Relaxed structures: I4122 CdAs2(100) on Immm CsS(101)

4 cells of CdAs2(100) on 4 of CsS(101), with [012] along [1-3-1]; the film is strained by +2.3% and −2.2% in the plane and +0.1% along its normal. The learned potential PET-MAD placed the film on the substrate, for up to three pairs of terminations. DFT then relaxed up to 6 Å on each side of the interface, with the rest of the substrate held and the rest of the film rigid, and the same atoms of each slab alone.

The interface (96 As, 48 Cd, 40 Cs and 40 S atoms), relaxed in r2SCAN+rVV10:
224
Lattice="2.2182 11.9301 0 -12.6108 0 0 0 0 60.48" pbc="T T F"
Cs -6.675 4.771 7.667
Cs -0.369 4.771 7.667
Cs -8.718 10.736 7.667
Cs -2.413 10.736 7.667
S -11.144 2.15 8.786
S -4.838 2.15 8.786
S -9.906 3.867 8.771
S -3.601 3.867 8.771
S -6.882 8.115 8.786
S -0.576 8.115 8.786
S -5.644 9.832 8.771
S 0.661 9.832 8.771
Cs -8.002 1.216 9.938
Cs -1.696 1.216 9.938
Cs -10.045 7.181 9.938
Cs -3.74 7.181 9.938
Cs -10.911 3.295 12.034
Cs -4.605 3.295 12.034
Cs -6.649 9.26 12.034
Cs -0.343 9.26 12.034
S -9.008 0.637 13.217
S -2.702 0.637 13.217
S -7.784 2.35 13.217
S -1.478 2.35 13.217
S -11.051 6.602 13.217
S -4.746 6.602 13.217
S -9.827 8.315 13.217
S -3.522 8.315 13.217
Cs -7.921 5.659 14.392
Cs -1.615 5.659 14.392
Cs -9.964 11.624 14.392
Cs -3.659 11.624 14.392
Cs -8.826 1.801 16.486
Cs -2.521 1.801 16.486
Cs -10.87 7.766 16.486
Cs -4.564 7.766 16.486
S -12.001 0.858 17.661
S -5.695 0.858 17.661
S -8.963 5.11 17.661
S -2.658 5.11 17.661
S -7.739 6.823 17.661
S -1.434 6.823 17.661
S -4.701 11.075 17.661
S 1.604 11.075 17.661
Cs -5.832 4.167 18.836
Cs 0.473 4.167 18.836
Cs -7.876 10.132 18.836
Cs -1.571 10.132 18.836
Cs -6.738 0.309 20.929
Cs -0.432 0.309 20.929
Cs -8.781 6.274 20.929
Cs -2.476 6.274 20.929
S -6.875 3.618 22.105
S -0.569 3.618 22.105
S -5.651 5.331 22.105
S 0.655 5.331 22.105
S -8.918 9.583 22.105
S -2.613 9.583 22.105
S -7.694 11.296 22.105
S -1.389 11.296 22.105
Cs -5.783 8.621 23.014
Cs -3.753 2.579 23.092
Cs 0.574 8.645 23.071
Cs -9.986 2.74 23.347
Cs -2.47 10.517 25.327
Cs -0.387 4.591 25.421
Cs -6.515 4.754 25.548
Cs -8.686 10.852 25.6
S -5.03 1.838 26.242
S -0.22 7.866 26.19
S -3.478 3.268 26.29
S -5.764 8.88 26.35
S 0.572 9.77 26.579
S -10.728 2.395 26.737
S -9.838 4.303 26.857
Cs -3.282 6.529 27.088
S -6.979 9.198 28.054
Cs -10.118 7.512 28.409
Cs -4.54 11.42 28.588
Cd -11.656 1.47 28.934
Cd -0.431 10.154 28.91
Cd -8.496 4.24 29.114
Cs -3.783 2.085 29.369
As -5.511 5.305 29.62
As -10.224 11.016 29.649
Cd -5.603 7.935 29.746
As -1.794 8.087 29.725
As -8.882 1.854 29.895
As -3.524 5.023 31.043
As 0.419 11.651 31.011
As -7.433 5.708 31.116
As 0.161 7.782 31.136
As -10.811 2.663 31.173
As -3.566 8.849 31.203
As -8.382 10.742 31.204
As -6.972 1.814 31.36
As -3.592 6.838 32.647
As 0.249 9.772 32.578
As -10.898 0.736 32.706
As -7.208 3.827 32.714
Cd -4.482 3.589 33.114
Cd -9.664 9.395 33.085
Cd -8.232 0.475 33.245
Cd -0.855 6.439 33.172
Cd -0.905 1.103 33.256
Cd -9.844 4.117 33.258
Cd -6.198 7.1 33.256
Cd -2.372 10.178 33.271
As -4.584 0.9 33.681
As -0.904 3.8 33.679
As -9.814 6.784 33.688
As -6.095 9.769 33.695
As -2.713 0.424 35.176
As -6.49 1.259 35.175
As -11.616 3.407 35.176
As -2.783 4.241 35.175
As -7.909 6.389 35.176
As 0.924 7.224 35.175
As -4.202 9.372 35.176
As -7.979 10.206 35.175
As -2.749 2.333 36.7
As 0.959 5.315 36.7
As -7.945 8.298 36.7
As -4.238 11.281 36.7
Cd -0.081 1.996 37.209
Cd -5.422 2.675 37.206
Cd -8.985 4.979 37.209
Cd -1.715 5.658 37.206
Cd -5.277 7.961 37.209
Cd -10.618 8.64 37.206
Cd -1.57 10.944 37.209
Cd -6.911 11.623 37.206
As -9.051 2.335 37.68
As -5.344 5.318 37.68
As -1.637 8.3 37.68
As 2.071 11.283 37.68
As -7.164 1.916 39.176
As -10.942 2.75 39.176
As -3.457 4.898 39.176
As -7.235 5.732 39.176
As 0.25 7.881 39.176
As -3.528 8.715 39.176
As -8.654 10.863 39.176
As 0.18 11.697 39.176
As -10.908 0.842 40.7
As -7.2 3.824 40.7
As -3.493 6.807 40.7
As 0.214 9.789 40.7
Cd -8.24 0.505 41.209
Cd -0.97 1.184 41.206
Cd -4.533 3.487 41.209
Cd -9.874 4.166 41.206
Cd -0.826 6.47 41.209
Cd -6.166 7.149 41.206
Cd -9.729 9.452 41.209
Cd -2.459 10.132 41.206
As -4.599 0.844 41.68
As -0.892 3.827 41.68
As -9.796 6.809 41.68
As -6.088 9.792 41.68
As -2.713 0.424 43.177
As -6.49 1.259 43.176
As -11.616 3.407 43.177
As -2.783 4.241 43.176
As -7.909 6.389 43.177
As 0.924 7.224 43.176
As -4.202 9.372 43.177
As -7.979 10.206 43.176
As -2.749 2.333 44.701
As 0.959 5.315 44.701
As -7.945 8.298 44.701
As -4.238 11.281 44.701
Cd -0.081 1.996 45.21
Cd -5.422 2.675 45.207
Cd -8.985 4.979 45.21
Cd -1.715 5.658 45.207
Cd -5.277 7.961 45.21
Cd -10.618 8.64 45.207
Cd -1.57 10.944 45.21
Cd -6.911 11.623 45.207
As -9.051 2.335 45.681
As -5.344 5.318 45.681
As -1.637 8.3 45.681
As 2.071 11.283 45.681
As -7.164 1.916 47.177
As -10.942 2.75 47.177
As -3.457 4.898 47.177
As -7.235 5.732 47.177
As 0.25 7.881 47.177
As -3.528 8.715 47.177
As -8.654 10.863 47.177
As 0.18 11.697 47.177
As -10.916 0.838 48.683
As -7.209 3.821 48.683
As -3.501 6.803 48.683
As 0.206 9.786 48.683
Cd -8.255 0.379 49.074
Cd -4.547 3.362 49.074
Cd -0.84 6.344 49.074
Cd -9.743 9.327 49.074
Cd -0.972 1.099 49.331
Cd -9.876 4.082 49.331
Cd -6.169 7.064 49.331
Cd -2.461 10.047 49.331
As -4.479 0.794 49.747
As -0.772 3.776 49.747
As -9.676 6.759 49.747
As -5.968 9.741 49.747
As -6.501 1.16 51.117
As -2.793 4.142 51.117
As 0.914 7.125 51.117
As -7.99 10.107 51.117
As -2.627 0.358 51.305
As -11.53 3.341 51.305
As -7.823 6.323 51.305
As -4.116 9.306 51.305
As -2.453 2.323 52.753
Cd -5.008 2.428 52.777
As -11.356 5.306 52.753
Cd -1.301 5.411 52.777
As -7.649 8.288 52.753
Cd -10.204 8.393 52.777
As -3.942 11.271 52.753
Cd -6.497 11.376 52.777

The strained slab of I4122 CdAs2(100) alone (96 As and 48 Cd atoms), relaxed in r2SCAN+rVV10:
144
Lattice="2.2182 11.9301 0 -12.6108 0 0 0 0 38.4" pbc="T T F"
Cd 0.248 1.518 7.622
Cd -8.656 4.501 7.623
Cd -4.948 7.483 7.623
Cd -1.241 10.466 7.622
As -9.114 1.995 7.666
As -5.407 4.977 7.666
As -1.7 7.959 7.666
As 2.008 10.942 7.666
As -7.095 1.825 9.062
As -3.388 4.808 9.062
As 0.319 7.79 9.062
As -8.584 10.773 9.062
As -10.842 2.766 9.264
As -7.135 5.748 9.264
As -3.427 8.73 9.264
As 0.28 11.713 9.264
As -10.885 0.718 10.67
As -7.178 3.701 10.67
As -3.47 6.683 10.67
As 0.237 9.666 10.67
Cd -8.132 0.432 11.06
Cd -4.424 3.415 11.06
Cd -0.717 6.397 11.06
Cd -9.62 9.38 11.06
Cd -0.816 1.103 11.413
Cd -9.72 4.086 11.413
Cd -6.013 7.068 11.413
Cd -2.305 10.051 11.413
As -4.593 0.809 11.693
As -0.886 3.791 11.693
As -9.79 6.774 11.693
As -6.082 9.757 11.693
As -2.703 0.397 13.186
As -6.481 1.232 13.186
As -11.607 3.38 13.186
As -2.773 4.214 13.186
As -7.899 6.362 13.186
As 0.934 7.197 13.186
As -4.192 9.345 13.186
As -7.97 10.179 13.186
As -2.739 2.306 14.71
As 0.968 5.289 14.71
As -7.935 8.271 14.71
As -4.228 11.254 14.71
Cd -0.071 1.969 15.219
Cd -5.412 2.648 15.216
Cd -8.975 4.952 15.219
Cd -1.705 5.631 15.216
Cd -5.268 7.934 15.219
Cd -10.608 8.613 15.216
Cd -1.56 10.917 15.219
Cd -6.901 11.596 15.216
As -9.041 2.308 15.69
As -5.334 5.291 15.69
As -1.627 8.274 15.69
As 2.08 11.256 15.69
As -7.155 1.889 17.186
As -10.932 2.723 17.186
As -3.447 4.871 17.186
As -7.225 5.706 17.186
As 0.26 7.854 17.186
As -3.518 8.688 17.186
As -8.644 10.836 17.186
As 0.189 11.671 17.186
As -10.898 0.815 18.71
As -7.191 3.797 18.71
As -3.483 6.78 18.71
As 0.224 9.762 18.71
Cd -8.23 0.478 19.22
Cd -0.96 1.157 19.216
Cd -4.523 3.46 19.22
Cd -9.864 4.139 19.216
Cd -0.816 6.443 19.22
Cd -6.157 7.122 19.216
Cd -9.719 9.425 19.22
Cd -2.449 10.105 19.216
As -4.59 0.817 19.69
As -0.882 3.8 19.69
As -9.786 6.782 19.69
As -6.079 9.765 19.69
As -2.703 0.397 21.187
As -6.481 1.232 21.187
As -11.607 3.38 21.187
As -2.773 4.214 21.187
As -7.899 6.362 21.187
As 0.934 7.197 21.187
As -4.192 9.345 21.187
As -7.97 10.179 21.187
As -2.739 2.306 22.711
As 0.968 5.289 22.711
As -7.935 8.271 22.711
As -4.228 11.254 22.711
Cd -0.071 1.969 23.22
Cd -5.412 2.648 23.217
Cd -8.975 4.952 23.22
Cd -1.705 5.631 23.217
Cd -5.268 7.934 23.22
Cd -10.608 8.613 23.217
Cd -1.56 10.917 23.22
Cd -6.901 11.596 23.217
As -9.041 2.308 23.691
As -5.334 5.291 23.691
As -1.627 8.274 23.691
As 2.08 11.256 23.691
As -7.155 1.889 25.188
As -10.932 2.723 25.187
As -3.447 4.871 25.188
As -7.225 5.706 25.187
As 0.26 7.854 25.188
As -3.518 8.688 25.187
As -8.644 10.836 25.188
As 0.189 11.671 25.187
As -10.906 0.811 26.694
As -7.199 3.794 26.694
As -3.492 6.776 26.694
As 0.216 9.759 26.694
Cd -8.245 0.352 27.084
Cd -4.537 3.335 27.084
Cd -0.83 6.317 27.084
Cd -9.734 9.3 27.084
Cd -0.962 1.072 27.341
Cd -9.866 4.055 27.341
Cd -6.159 7.037 27.341
Cd -2.451 10.02 27.341
As -4.469 0.767 27.757
As -0.762 3.749 27.757
As -9.666 6.732 27.757
As -5.958 9.714 27.757
As -6.491 1.133 29.128
As -2.784 4.115 29.128
As 0.924 7.098 29.128
As -7.98 10.081 29.128
As -2.617 0.331 29.316
As -11.521 3.314 29.316
As -7.813 6.296 29.316
As -4.106 9.279 29.316
As -2.443 2.296 30.763
Cd -4.998 2.401 30.788
As -11.346 5.279 30.763
Cd -1.291 5.384 30.788
As -7.639 8.262 30.763
Cd -10.194 8.367 30.788
As -3.932 11.244 30.763
Cd -6.487 11.349 30.788
